Relaxed structures: Ba2YS3

The outermost plane of S on both faces of a (010) film of Ba2YS3 was replaced by O, Se or Te. The film has 24 atoms in its cell. They relaxed, at the in-plane lattice that an earlier step gave it.

A (010) film of Ba2YS3, about 13 Å thick (on the ordered crystal's own axes), relaxed in PBEsol:
24
Lattice="7.4367 0.0015 0 -2.386 6.8886 0 0 0 23.8304" pbc="T T F"
S 4.667 2.016 6.516
S 0.384 4.874 6.516
Ba 0 0 6.649
Y 2.525 3.445 7.09
Ba 3.718 0.001 8.634
S 1.351 1.853 8.796
Ba -1.193 3.444 8.763
S 3.7 5.037 8.796
Ba 0 0 10.858
Y 2.525 3.445 10.938
S 4.735 1.723 10.985
S 0.316 5.167 10.985
S 1.509 1.723 12.845
S 3.542 5.168 12.845
Y 3.718 0.001 12.892
Ba -1.193 3.444 12.972
S 4.893 1.592 15.035
S 0.158 5.298 15.035
Ba 0 0 15.068
Ba 2.525 3.445 15.196
Y 3.718 0.001 16.74
Ba -1.193 3.444 17.181
S 1.577 1.43 17.314
S 3.474 5.461 17.314

A (010) film of Ba2YS3, about 13 Å thick (on the ordered crystal's own axes), with O for the outermost S, relaxed in PBEsol:
24
Lattice="7.4367 0.0015 0 -2.386 6.8886 0 0 0 23.7961" pbc="T T F"
Ba 0 0 6.626
O 4.315 2.24 7.146
O 0.735 4.65 7.146
Y 2.525 3.445 7.156
Ba 3.718 0.001 8.314
Ba -1.193 3.444 8.349
S 1.312 1.812 8.93
S 3.738 5.078 8.93
Ba 0 0 10.939
S 4.707 1.696 10.884
S 0.344 5.194 10.884
Y 2.525 3.445 10.975
Y 3.718 0.001 12.821
S 1.537 1.75 12.912
Ba -1.193 3.444 12.857
S 3.514 5.14 12.912
S 4.931 1.634 14.866
S 0.119 5.256 14.866
Ba 0 0 15.448
Ba 2.525 3.445 15.482
Y 3.718 0.001 16.64
O 1.928 1.205 16.65
O 3.122 5.685 16.65
Ba -1.193 3.444 17.17

A (010) film of Ba2YS3, about 13 Å thick (on the ordered crystal's own axes), with Se for the outermost S, relaxed in PBEsol:
24
Lattice="7.4367 0.0015 0 -2.386 6.8886 0 0 0 23.7961" pbc="T T F"
Se 4.726 1.978 6.338
Se 0.325 4.912 6.338
Ba 0 0 6.56
Y 2.525 3.445 7.051
Ba 3.718 0.001 8.654
S 1.354 1.857 8.758
Ba -1.193 3.444 8.785
S 3.696 5.033 8.758
Ba 0 0 10.825
Y 2.525 3.445 10.911
S 4.739 1.725 10.98
S 0.312 5.165 10.98
S 1.505 1.721 12.816
S 3.546 5.169 12.816
Y 3.718 0.001 12.886
Ba -1.193 3.444 12.971
Ba 0 0 15.011
S 4.889 1.588 15.038
S 0.161 5.302 15.038
Ba 2.525 3.445 15.142
Y 3.718 0.001 16.745
Ba -1.193 3.444 17.236
Se 1.518 1.468 17.458
Se 3.533 5.422 17.458

A (010) film of Ba2YS3, about 13 Å thick (on the ordered crystal's own axes), with Te for the outermost S, relaxed in PBEsol:
24
Lattice="7.4367 0.0015 0 -2.386 6.8886 0 0 0 23.7961" pbc="T T F"
Te 4.747 1.966 6.012
Te 0.304 4.924 6.012
Ba 0 0 6.483
Y 2.525 3.445 7.081
Ba 3.718 0.001 8.67
S 1.35 1.85 8.771
Ba -1.193 3.444 8.8
S 3.7 5.04 8.771
Ba 0 0 10.828
Y 2.525 3.445 10.916
S 4.743 1.724 10.975
S 0.308 5.166 10.975
S 1.501 1.721 12.822
S 3.55 5.169 12.822
Y 3.718 0.001 12.88
Ba -1.193 3.444 12.968
Ba 0 0 14.996
S 4.893 1.595 15.025
S 0.157 5.295 15.025
Ba 2.525 3.445 15.126
Y 3.718 0.001 16.715
Ba -1.193 3.444 17.313
Te 1.497 1.48 17.784
Te 3.554 5.41 17.784
